Relaxed structures from a DFT study of interstitial Ca in CaSi2 (R-3m)

They can include metastable forms and reference structures, such as a clean host or a free molecule. Learned potentials proposed many of the starting structures, and made any amorphous part.

A periodic cell (32 Ca and 64 Si atoms), relaxed in r2SCAN:
96
Lattice="0 -8.9353 10.1064 -7.7382 -4.4676 -10.1064 7.7382 -4.4676 -10.1064" pbc="T T T"
Ca 0 -8.935 -17.785
Si 0 -11.169 -15.635
Si -1.935 -7.818 -15.635
Si 1.935 -7.818 -15.635
Si 0 -8.935 -14.684
Ca 0 -11.169 -12.534
Ca -1.934 -7.818 -12.534
Ca 1.934 -7.818 -12.534
Si 0 -13.403 -10.51
Si -1.934 -10.052 -10.51
Si 1.935 -10.052 -10.51
Si -3.869 -6.701 -10.51
Si 0 -6.701 -10.51
Si 3.869 -6.702 -10.51
Si 0 -15.637 -9.703
Si -1.934 -12.286 -9.703
Si 1.934 -12.286 -9.703
Si -3.869 -8.935 -9.703
Si 0 -8.935 -9.703
Si 3.869 -8.935 -9.703
Si -5.804 -5.585 -9.703
Si -1.935 -5.585 -9.703
Si 1.934 -5.585 -9.703
Si 5.804 -5.585 -9.703
Ca -1.934 -14.52 -7.679
Ca 1.934 -14.52 -7.679
Ca -3.869 -11.169 -7.679
Ca 0 -11.169 -7.679
Ca 3.869 -11.169 -7.679
Ca -5.804 -7.818 -7.679
Ca -1.935 -7.818 -7.679
Ca 1.935 -7.818 -7.679
Ca 5.804 -7.818 -7.679
Ca -3.869 -4.468 -7.679
Ca 0 -4.468 -7.679
Ca 3.869 -4.468 -7.679
Si -3.869 -13.403 -5.529
Si 0 -13.403 -5.529
Si 3.869 -13.403 -5.529
Si -5.804 -10.052 -5.529
Si -1.934 -10.052 -5.529
Si 1.935 -10.052 -5.529
Si 5.804 -10.052 -5.529
Si -3.869 -6.701 -5.529
Si 0 -6.701 -5.529
Si 3.869 -6.701 -5.529
Si -1.934 -3.351 -5.529
Si 1.935 -3.351 -5.529
Si -1.934 -14.52 -4.578
Si 1.934 -14.52 -4.578
Si -3.869 -11.169 -4.578
Si 0 -11.169 -4.578
Si 3.869 -11.169 -4.578
Si -5.804 -7.818 -4.578
Si -1.935 -7.818 -4.578
Si 1.935 -7.818 -4.578
Si 5.804 -7.818 -4.578
Si -3.869 -4.468 -4.577
Si 0 -4.468 -4.577
Si 3.869 -4.468 -4.578
Ca -3.869 -13.403 -2.428
Ca 0 -13.403 -2.428
Ca 3.869 -13.403 -2.428
Ca -5.804 -10.052 -2.428
Ca -1.934 -10.052 -2.428
Ca 1.934 -10.052 -2.428
Ca 5.804 -10.052 -2.428
Ca -3.869 -6.701 -2.428
Ca 0 -6.701 -2.428
Ca 3.869 -6.701 -2.428
Ca -1.935 -3.351 -2.428
Ca 1.934 -3.351 -2.428
Si -5.804 -12.286 -0.403
Si -1.935 -12.286 -0.403
Si 1.934 -12.286 -0.403
Si 5.804 -12.286 -0.403
Si -3.869 -8.935 -0.403
Si 0 -8.935 -0.403
Si 3.869 -8.935 -0.403
Si -1.934 -5.585 -0.403
Si 1.934 -5.585 -0.403
Si 0 -2.234 -0.403
Si -3.869 -11.169 0.403
Si 0 -11.169 0.403
Si 3.869 -11.169 0.403
Si -1.935 -7.818 0.403
Si 1.935 -7.818 0.403
Si 0 -4.468 0.403
Ca -1.934 -10.052 2.428
Ca 1.935 -10.052 2.428
Ca 0 -6.701 2.428
Si 0 -8.935 4.577
Si -1.935 -10.052 5.529
Si 1.935 -10.052 5.529
Si 0 -6.701 5.529
Ca 0 -8.935 7.679

A periodic cell (33 Ca and 64 Si atoms), relaxed in r2SCAN:
97
Lattice="0 -8.9353 10.1064 -7.7382 -4.4676 -10.1064 7.7382 -4.4676 -10.1064" pbc="T T T"
Ca 0.001 -8.932 -17.792
Si 0.001 -11.287 -15.684
Si -1.988 -7.85 -15.635
Si 1.99 -7.85 -15.636
Si 0.002 -9.128 -14.756
Ca 0.002 -6.702 -13.747
Ca 0.001 -11.196 -12.502
Ca -2.234 -7.992 -12.409
Ca 2.236 -7.992 -12.409
Si 0.001 -6.702 -10.672
Si 0.001 -13.414 -10.494
Si -1.938 -10.096 -10.464
Si 1.94 -10.096 -10.464
Si -3.908 -6.684 -10.464
Si 3.91 -6.684 -10.464
Si 0.001 -8.915 -9.764
Si -1.915 -5.595 -9.764
Si 1.917 -5.595 -9.764
Si 0.001 -15.637 -9.693
Si -1.93 -12.312 -9.684
Si 1.933 -12.312 -9.684
Si -3.874 -8.939 -9.719
Si 3.875 -8.939 -9.719
Si -5.823 -5.569 -9.684
Si 5.826 -5.569 -9.685
Ca -1.931 -14.521 -7.685
Ca 1.933 -14.521 -7.685
Ca -3.873 -11.154 -7.706
Ca 3.875 -11.154 -7.706
Ca 0.001 -11.144 -7.702
Ca -5.792 -7.83 -7.706
Ca -1.933 -7.818 -7.713
Ca 1.935 -7.818 -7.713
Ca 5.794 -7.83 -7.706
Ca -3.846 -4.48 -7.702
Ca 0.001 -4.468 -7.713
Ca 3.848 -4.48 -7.702
Si -3.97 -13.344 -5.577
Si 3.973 -13.344 -5.577
Si 0.001 -6.701 -5.553
Si 0.001 -13.34 -5.529
Si -5.804 -10.054 -5.536
Si 5.807 -10.053 -5.536
Si -1.943 -10.041 -5.548
Si 1.946 -10.041 -5.548
Si -3.864 -6.716 -5.548
Si 3.865 -6.716 -5.548
Si -1.918 -3.348 -5.548
Si 1.921 -3.348 -5.548
Si -2.101 -14.424 -4.649
Si 2.103 -14.423 -4.65
Si -3.873 -11.148 -4.573
Si 0.001 -11.11 -4.585
Si 3.876 -11.148 -4.573
Si -5.787 -7.833 -4.573
Si -1.929 -7.816 -4.594
Si 1.931 -7.816 -4.594
Si 5.789 -7.833 -4.573
Si -3.817 -4.497 -4.585
Si 0.001 -4.473 -4.594
Si 3.819 -4.497 -4.585
Ca -3.891 -13.39 -2.396
Ca 3.893 -13.39 -2.396
Ca -5.81 -10.057 -2.414
Ca 5.813 -10.057 -2.414
Ca -1.957 -10.014 -2.419
Ca 1.96 -10.015 -2.419
Ca -3.848 -6.741 -2.419
Ca 0.001 -6.702 -2.434
Ca 3.849 -6.741 -2.419
Ca -1.889 -3.349 -2.419
Ca 1.891 -3.349 -2.419
Ca 0.001 -13.056 -2.303
Si -5.812 -12.281 -0.387
Si -1.969 -12.26 -0.358
Si 1.971 -12.26 -0.358
Si 5.814 -12.281 -0.387
Si -3.872 -8.938 -0.385
Si 0.001 -8.931 -0.408
Si 3.875 -8.938 -0.385
Si -1.93 -5.587 -0.408
Si 1.932 -5.587 -0.408
Si 0.001 -2.229 -0.385
Si -3.892 -11.159 0.422
Si 0.001 -11.163 0.388
Si 3.894 -11.159 0.422
Si -1.93 -7.816 0.388
Si 1.932 -7.816 0.388
Si 0.001 -4.471 0.388
Ca -1.918 -10.056 2.401
Ca 1.92 -10.056 2.401
Ca 0.001 -6.702 2.414
Si 0.001 -8.933 4.57
Si -1.913 -10.058 5.534
Si 1.915 -10.058 5.534
Si 0.001 -6.701 5.528
Ca 0.001 -8.926 7.692

A periodic cell (33 Ca and 64 Si atoms), relaxed in r2SCAN:
97
Lattice="0 -8.9353 10.1064 -7.7382 -4.4676 -10.1064 7.7382 -4.4676 -10.1064" pbc="T T T"
Ca -0.002 -8.936 -17.793
Si 0.001 -11.221 -15.68
Si -1.976 -7.794 -15.677
Si 1.985 -7.79 -15.686
Si 0.01 -8.934 -14.886
Ca 0.005 -11.691 -12.608
Ca -2.388 -7.552 -12.605
Ca 2.378 -7.564 -12.613
Ca -0.013 -8.938 -12.155
Si -0.001 -13.494 -10.443
Si -1.895 -10.029 -10.425
Si 1.887 -10.027 -10.434
Si -0.002 -6.752 -10.431
Si -3.949 -6.656 -10.441
Si 3.943 -6.658 -10.448
Si -0.001 -15.684 -9.653
Si -1.931 -12.302 -9.735
Si 1.93 -12.299 -9.739
Si -3.882 -8.924 -9.735
Si 3.876 -8.926 -9.739
Si -5.846 -5.561 -9.652
Si -1.949 -5.581 -9.738
Si 1.947 -5.582 -9.738
Si 5.841 -5.563 -9.654
Si -0.001 -8.935 -9.419
Ca -1.95 -14.516 -7.704
Ca 1.949 -14.513 -7.707
Ca -3.856 -11.162 -7.707
Ca 3.856 -11.161 -7.706
Ca -5.808 -7.834 -7.705
Ca 5.805 -7.834 -7.705
Ca -3.856 -4.457 -7.707
Ca 0 -4.483 -7.706
Ca 3.857 -4.458 -7.704
Ca 0 -11.219 -7.633
Ca -1.978 -7.794 -7.634
Ca 1.977 -7.794 -7.632
Si -3.882 -13.388 -5.551
Si 3.883 -13.387 -5.552
Si -5.797 -10.072 -5.552
Si 5.797 -10.07 -5.551
Si -1.913 -3.347 -5.553
Si 1.917 -3.347 -5.55
Si 0 -13.397 -5.533
Si -1.935 -10.052 -5.52
Si 1.936 -10.053 -5.519
Si -3.863 -6.704 -5.534
Si 0 -6.7 -5.519
Si 3.864 -6.704 -5.53
Si -1.948 -14.49 -4.609
Si 1.949 -14.49 -4.611
Si -3.868 -11.169 -4.585
Si 0 -11.172 -4.557
Si 3.869 -11.168 -4.585
Si -5.784 -7.846 -4.611
Si -1.937 -7.817 -4.558
Si 1.937 -7.817 -4.556
Si 5.785 -7.844 -4.608
Si -3.835 -4.47 -4.612
Si 0.001 -4.468 -4.585
Si 3.839 -4.471 -4.607
Ca 0 -13.453 -2.418
Ca -3.898 -13.339 -2.419
Ca 3.897 -13.342 -2.421
Ca -5.763 -10.109 -2.42
Ca -1.932 -10.05 -2.421
Ca 1.932 -10.051 -2.42
Ca 5.764 -10.108 -2.419
Ca -3.912 -6.677 -2.419
Ca 0 -6.705 -2.42
Ca 3.913 -6.676 -2.415
Ca -1.868 -3.357 -2.421
Ca 1.865 -3.357 -2.419
Si -5.81 -12.289 -0.376
Si -1.929 -12.285 -0.411
Si 1.928 -12.286 -0.411
Si 5.808 -12.29 -0.376
Si -3.866 -8.93 -0.412
Si 0 -8.935 -0.4
Si 3.865 -8.932 -0.41
Si -1.938 -5.59 -0.412
Si 1.935 -5.59 -0.41
Si -0.002 -2.228 -0.376
Si -3.86 -11.163 0.377
Si 0 -11.17 0.397
Si 3.859 -11.165 0.379
Si -1.936 -7.818 0.397
Si 1.935 -7.818 0.397
Si -0.002 -4.479 0.379
Ca -1.929 -10.049 2.414
Ca 1.928 -10.049 2.416
Ca 0 -6.708 2.415
Si 0 -8.935 4.584
Si -1.94 -10.055 5.527
Si 1.94 -10.055 5.528
Si 0 -6.695 5.528
Ca -0.001 -8.935 7.691

A periodic cell (33 Ca and 64 Si atoms), relaxed in r2SCAN:
97
Lattice="0 -8.9353 10.1064 -7.7382 -4.4676 -10.1064 7.7382 -4.4676 -10.1064" pbc="T T T"
Ca 0.023 -8.935 -17.803
Si -1.897 -7.799 -15.676
Si 0.02 -11.132 -15.645
Si 1.953 -7.819 -15.622
Si 0.008 -8.919 -14.673
Ca -0.02 -11.155 -12.504
Ca -1.883 -7.819 -12.518
Ca 1.936 -7.82 -12.52
Si -0.002 -13.401 -10.486
Si -2.06 -10.051 -10.53
Si 1.925 -10.061 -10.524
Si 0.018 -6.705 -10.495
Si 3.871 -6.702 -10.493
Si -3.82 -6.634 -10.484
Si -0.026 -8.968 -9.778
Si 3.883 -8.978 -9.78
Si 5.848 -5.575 -9.78
Si 0.005 -15.636 -9.707
Si -1.947 -12.278 -9.738
Si 1.936 -12.29 -9.707
Si -5.784 -5.561 -9.728
Si -1.891 -5.562 -9.669
Si 1.941 -5.588 -9.69
Si -3.847 -8.802 -9.54
Ca 1.897 -7.865 -7.76
Ca 3.891 -4.411 -7.76
Ca -1.93 -14.496 -7.712
Ca 1.939 -14.521 -7.674
Ca -3.885 -11.159 -7.673
Ca -0.018 -11.184 -7.712
Ca 3.88 -11.188 -7.697
Ca -1.892 -7.801 -7.683
Ca -3.847 -4.465 -7.662
Ca -5.812 -7.759 -7.613
Ca 5.567 -7.681 -7.615
Ca 0.024 -4.481 -7.636
Si -3.843 -13.38 -5.557
Si -1.941 -10.086 -5.558
Si 1.937 -10.094 -5.569
Si 3.813 -6.668 -5.612
Si 0.003 -13.404 -5.523
Si 3.88 -13.418 -5.515
Si 5.781 -10.087 -5.538
Si -5.821 -10.041 -5.512
Si -3.898 -6.68 -5.519
Si -0.011 -6.715 -5.546
Si -1.879 -3.382 -5.459
Si 1.941 -3.334 -5.546
Si 1.926 -7.862 -4.65
Si 5.854 -7.847 -4.676
Si 3.903 -4.438 -4.65
Si -1.936 -14.519 -4.578
Si 1.939 -14.522 -4.568
Si -3.883 -11.16 -4.586
Si -0.001 -11.167 -4.578
Si 3.859 -11.183 -4.566
Si -2.004 -7.862 -4.647
Si -5.816 -7.807 -4.549
Si -3.853 -4.465 -4.545
Si 0.079 -4.513 -4.463
Ca 4.063 -6.812 -2.782
Ca -0.152 -7.197 -2.63
Ca 2.288 -2.97 -2.63
Ca 0.015 -13.411 -2.414
Ca 3.872 -13.402 -2.414
Ca -3.833 -13.324 -2.424
Ca -1.984 -10.122 -2.424
Ca 1.962 -10.095 -2.411
Ca -5.828 -10.038 -2.411
Ca 5.782 -10.041 -2.397
Ca -3.857 -6.689 -2.391
Ca -1.989 -3.318 -2.4
Ca 0.827 -4.944 -1.304
Si -5.799 -12.268 -0.402
Si -1.923 -12.292 -0.378
Si 1.947 -12.299 -0.389
Si 5.806 -12.272 -0.418
Si -0.033 -9.011 -0.377
Si -3.882 -8.947 -0.402
Si 3.806 -8.826 -0.424
Si 3.032 -6.219 -0.439
Si -1.815 -5.573 -0.304
Si 0.05 -2.342 -0.304
Si 3.885 -11.129 0.328
Si -3.864 -11.171 0.412
Si 0.003 -11.217 0.437
Si -1.945 -7.846 0.378
Si 1.83 -7.904 0.567
Si -0.24 -4.329 0.987
Ca -1.925 -10.072 2.444
Ca 1.941 -10.097 2.424
Ca -0.056 -6.723 2.494
Si -0.032 -8.92 4.587
Si 1.938 -9.969 5.46
Si -1.928 -10.067 5.562
Si -0.016 -6.695 5.558
Ca -0.005 -8.951 7.716

A periodic cell (33 Ca and 64 Si atoms), relaxed in r2SCAN:
97
Lattice="0 -8.9353 10.1064 -7.7382 -4.4676 -10.1064 7.7382 -4.4676 -10.1064" pbc="T T T"
Ca -0.006 -8.868 -17.793
Si -0.007 -11.064 -15.621
Si -1.951 -7.764 -15.639
Si 1.938 -7.765 -15.639
Si -0.006 -8.834 -14.677
Ca -0.006 -13.361 -13.732
Ca -1.965 -7.738 -12.51
Ca 1.952 -7.738 -12.51
Ca -0.006 -10.779 -12.394
Si -0.007 -13.361 -10.656
Si -3.88 -6.662 -10.477
Si -0.006 -6.655 -10.499
Si 3.867 -6.662 -10.477
Si -1.976 -9.984 -10.45
Si 1.963 -9.984 -10.449
Si -0.006 -15.574 -9.748
Si -1.923 -12.254 -9.749
Si 1.91 -12.254 -9.749
Si -3.9 -8.883 -9.67
Si -0.006 -8.887 -9.703
Si 3.887 -8.883 -9.67
Si -5.813 -5.568 -9.67
Si 5.801 -5.568 -9.67
Si -1.937 -5.54 -9.704
Si 1.925 -5.54 -9.704
Ca -1.941 -14.477 -7.698
Ca 1.928 -14.478 -7.698
Ca -3.854 -11.139 -7.687
Ca -0.006 -11.127 -7.698
Ca 3.841 -11.139 -7.687
Ca -5.813 -7.778 -7.67
Ca -1.926 -7.78 -7.691
Ca 1.913 -7.779 -7.691
Ca 5.8 -7.778 -7.67
Ca -3.871 -4.41 -7.691
Ca -0.006 -4.425 -7.678
Ca 3.858 -4.41 -7.691
Si -3.773 -6.6 -5.562
Si 3.761 -6.6 -5.562
Si -3.871 -13.375 -5.533
Si -0.006 -13.361 -5.538
Si 3.858 -13.375 -5.533
Si -5.755 -10.041 -5.514
Si -1.926 -10.007 -5.533
Si 1.913 -10.007 -5.533
Si 5.743 -10.041 -5.514
Si -0.006 -6.657 -5.521
Si -1.939 -3.309 -5.521
Si 1.927 -3.31 -5.521
Si -1.937 -14.475 -4.579
Si 1.924 -14.475 -4.579
Si -3.825 -11.156 -4.57
Si 3.812 -11.156 -4.57
Si -0.006 -11.132 -4.579
Si -1.92 -7.782 -4.558
Si 1.908 -7.782 -4.558
Si -5.643 -7.679 -4.634
Si 5.63 -7.68 -4.634
Si -3.87 -4.405 -4.558
Si -0.006 -4.425 -4.564
Si 3.858 -4.405 -4.558
Ca -3.855 -13.4 -2.404
Ca -0.006 -13.361 -2.419
Ca 3.842 -13.4 -2.404
Ca -1.896 -10.008 -2.404
Ca 1.883 -10.008 -2.404
Ca -0.006 -6.65 -2.4
Ca -3.852 -6.646 -2.381
Ca 3.84 -6.646 -2.381
Ca -1.933 -3.313 -2.4
Ca 1.921 -3.313 -2.4
Ca -5.509 -10.183 -2.288
Ca 5.497 -10.184 -2.288
Si -1.937 -12.246 -0.393
Si 1.924 -12.246 -0.393
Si -0.006 -8.888 -0.37
Si -1.932 -5.537 -0.373
Si 1.919 -5.537 -0.373
Si -0.006 -2.202 -0.372
Si -5.805 -12.287 -0.343
Si 5.793 -12.287 -0.343
Si -3.835 -8.876 -0.343
Si 3.823 -8.876 -0.343
Si -3.87 -11.13 0.403
Si -0.006 -11.13 0.403
Si 3.857 -11.13 0.403
Si -1.92 -7.76 0.437
Si 1.907 -7.76 0.436
Si -0.006 -4.425 0.427
Ca -1.952 -10.021 2.415
Ca 1.939 -10.021 2.415
Ca -0.006 -6.656 2.436
Si -0.006 -9.011 4.544
Si -1.957 -10.024 5.548
Si 1.944 -10.025 5.548
Si -0.006 -6.852 5.472
Ca -0.006 -8.919 7.725

A periodic cell (33 Ca and 64 Si atoms), relaxed in r2SCAN:
97
Lattice="0 -8.9353 10.1064 -7.7382 -4.4676 -10.1064 7.7382 -4.4676 -10.1064" pbc="T T T"
Ca 0.001 -9.283 -17.899
Si 0.001 -11.229 -15.617
Si -2.101 -7.916 -15.553
Si 2.103 -7.915 -15.553
Si 0.001 -8.999 -14.673
Ca 0.001 -11.195 -12.5
Ca -1.931 -7.817 -12.517
Ca 1.933 -7.817 -12.517
Si -1.931 -10.026 -10.518
Si 1.932 -10.027 -10.518
Si -3.844 -6.712 -10.518
Si 0.001 -6.702 -10.509
Si 3.846 -6.712 -10.518
Si 0.001 -13.424 -10.439
Si -1.938 -12.243 -9.738
Si 1.94 -12.243 -9.738
Si -3.864 -8.933 -9.711
Si 0.001 -8.925 -9.709
Si 3.865 -8.933 -9.711
Si -5.767 -5.611 -9.738
Si -1.924 -5.59 -9.709
Si 1.926 -5.59 -9.709
Si 5.769 -5.611 -9.738
Si 0.001 -15.637 -9.531
Ca -2.234 -14.347 -7.793
Ca 2.236 -14.347 -7.793
Ca -3.889 -11.13 -7.677
Ca 0.001 -11.143 -7.7
Ca 3.891 -11.13 -7.677
Ca -5.779 -7.857 -7.677
Ca 5.78 -7.856 -7.677
Ca -1.926 -7.814 -7.682
Ca 1.927 -7.814 -7.681
Ca -3.845 -4.481 -7.7
Ca 0.001 -4.477 -7.681
Ca 3.847 -4.481 -7.7
Ca 0 -15.637 -6.455
Si -3.919 -13.374 -5.511
Si 3.921 -13.374 -5.511
Si -5.807 -10.055 -5.502
Si 5.809 -10.055 -5.502
Si -1.949 -10.038 -5.523
Si 1.951 -10.038 -5.523
Si -3.864 -6.723 -5.523
Si 0.001 -6.702 -5.518
Si 3.864 -6.723 -5.523
Si -1.913 -3.345 -5.523
Si 1.915 -3.345 -5.523
Si 0 -13.21 -5.447
Si -1.989 -14.489 -4.567
Si 1.99 -14.489 -4.567
Si -1.932 -7.818 -4.56
Si 1.933 -7.818 -4.56
Si 0.001 -4.47 -4.56
Si -3.873 -11.155 -4.548
Si 3.875 -11.155 -4.548
Si 0.001 -11.051 -4.519
Si -5.793 -7.83 -4.548
Si 5.794 -7.83 -4.548
Si -3.766 -4.527 -4.519
Si 3.768 -4.527 -4.519
Ca -3.89 -13.391 -2.394
Ca 0.001 -13.406 -2.411
Ca 3.892 -13.391 -2.394
Ca -5.803 -10.053 -2.383
Ca 5.805 -10.053 -2.383
Ca -1.944 -10.041 -2.39
Ca 1.946 -10.041 -2.39
Ca -3.864 -6.717 -2.39
Ca 0.001 -6.702 -2.404
Ca 3.865 -6.717 -2.39
Ca -1.918 -3.348 -2.39
Ca 1.92 -3.348 -2.39
Si -1.913 -12.302 -0.411
Si 1.914 -12.302 -0.411
Si -3.863 -8.933 -0.377
Si 0.001 -8.932 -0.377
Si 3.864 -8.933 -0.377
Si -1.931 -5.587 -0.377
Si 1.932 -5.587 -0.377
Si 0.001 -2.24 -0.377
Si -5.821 -12.276 -0.332
Si 5.822 -12.276 -0.332
Si -3.828 -11.187 0.368
Si 0.001 -11.174 0.396
Si 3.83 -11.187 0.368
Si -1.93 -7.817 0.418
Si 1.932 -7.817 0.418
Si 0.001 -4.472 0.418
Ca -1.889 -10.055 2.429
Ca 1.89 -10.054 2.429
Ca 0.001 -6.702 2.445
Si 0 -8.931 4.604
Si -1.919 -10.056 5.559
Si 1.92 -10.055 5.559
Si 0.001 -6.702 5.564
Ca 0.001 -8.935 7.724

A periodic cell (33 Ca and 64 Si atoms), relaxed in r2SCAN:
97
Lattice="0 -8.9353 10.1064 -7.7382 -4.4676 -10.1064 7.7382 -4.4676 -10.1064" pbc="T T T"
Ca 0.019 -8.901 -17.786
Si 0.019 -11.132 -15.63
Si -1.913 -7.785 -15.63
Si 1.952 -7.785 -15.63
Si 0.019 -8.901 -14.672
Ca 0.019 -11.126 -12.508
Ca -1.908 -7.788 -12.508
Ca 1.946 -7.788 -12.508
Si 0.019 -13.363 -10.479
Si -1.906 -10.012 -10.481
Si 1.944 -10.012 -10.481
Si -3.846 -6.669 -10.479
Si 0.019 -6.678 -10.481
Si 3.884 -6.669 -10.479
Si 0.019 -15.606 -9.706
Si -1.894 -12.235 -9.672
Si 1.933 -12.235 -9.672
Si -3.826 -8.89 -9.672
Si 0.019 -8.901 -9.681
Si 3.864 -8.89 -9.672
Si -1.912 -5.576 -9.672
Si 1.95 -5.576 -9.672
Si -5.788 -5.548 -9.706
Si 5.826 -5.548 -9.706
Ca -1.926 -14.497 -7.693
Ca 1.964 -14.497 -7.693
Ca -3.872 -11.147 -7.689
Ca 0.019 -11.131 -7.672
Ca 3.91 -11.147 -7.689
Ca -5.8 -7.787 -7.693
Ca -1.913 -7.785 -7.672
Ca 1.951 -7.785 -7.673
Ca 5.838 -7.787 -7.693
Ca -3.855 -4.418 -7.693
Ca 0.019 -4.408 -7.689
Ca 3.893 -4.418 -7.693
Si 0.019 -13.486 -5.564
Si -3.952 -6.608 -5.564
Si 3.99 -6.608 -5.564
Si -3.855 -13.383 -5.535
Si 3.893 -13.383 -5.535
Si -5.799 -10.015 -5.535
Si -1.97 -10.049 -5.516
Si 2.008 -10.049 -5.516
Si 5.838 -10.014 -5.535
Si 0.019 -6.604 -5.516
Si -1.925 -3.305 -5.535
Si 1.964 -3.304 -5.535
Si -1.931 -14.5 -4.56
Si 1.969 -14.5 -4.56
Si 0.019 -11.327 -4.636
Si -3.901 -11.164 -4.572
Si 3.939 -11.164 -4.572
Si -5.805 -7.79 -4.56
Si 5.843 -7.79 -4.56
Si -2.082 -7.687 -4.637
Si 2.121 -7.687 -4.637
Si -3.855 -4.412 -4.56
Si 0.019 -4.374 -4.572
Si 3.893 -4.412 -4.56
Ca 0.019 -8.9 -3.628
Ca -3.871 -13.408 -2.406
Ca 0.019 -13.395 -2.383
Ca 3.909 -13.408 -2.406
Ca -5.829 -10.016 -2.406
Ca 5.868 -10.016 -2.406
Ca -3.873 -6.654 -2.383
Ca 3.911 -6.654 -2.383
Ca -1.939 -3.278 -2.406
Ca 1.978 -3.278 -2.406
Ca -2.216 -10.191 -2.29
Ca 2.254 -10.191 -2.29
Ca 0.02 -6.319 -2.29
Si 0.019 -8.9 -0.552
Si -5.788 -12.254 -0.395
Si 5.827 -12.254 -0.395
Si 0.019 -2.195 -0.395
Si -1.92 -12.295 -0.345
Si 1.958 -12.295 -0.345
Si -3.89 -8.883 -0.345
Si 3.928 -8.883 -0.345
Si -1.95 -5.524 -0.345
Si 1.989 -5.524 -0.345
Si -3.855 -11.138 0.401
Si 0.019 -11.114 0.356
Si 3.893 -11.138 0.401
Si -1.898 -7.794 0.355
Si 1.936 -7.794 0.355
Si 0.019 -4.427 0.401
Ca -1.915 -10.017 2.406
Ca 1.954 -10.017 2.406
Ca 0.019 -6.667 2.406
Si 0.019 -8.901 4.566
Si -1.911 -10.015 5.525
Si 1.949 -10.015 5.525
Si 0.019 -6.672 5.525
Ca 0.019 -8.901 7.685
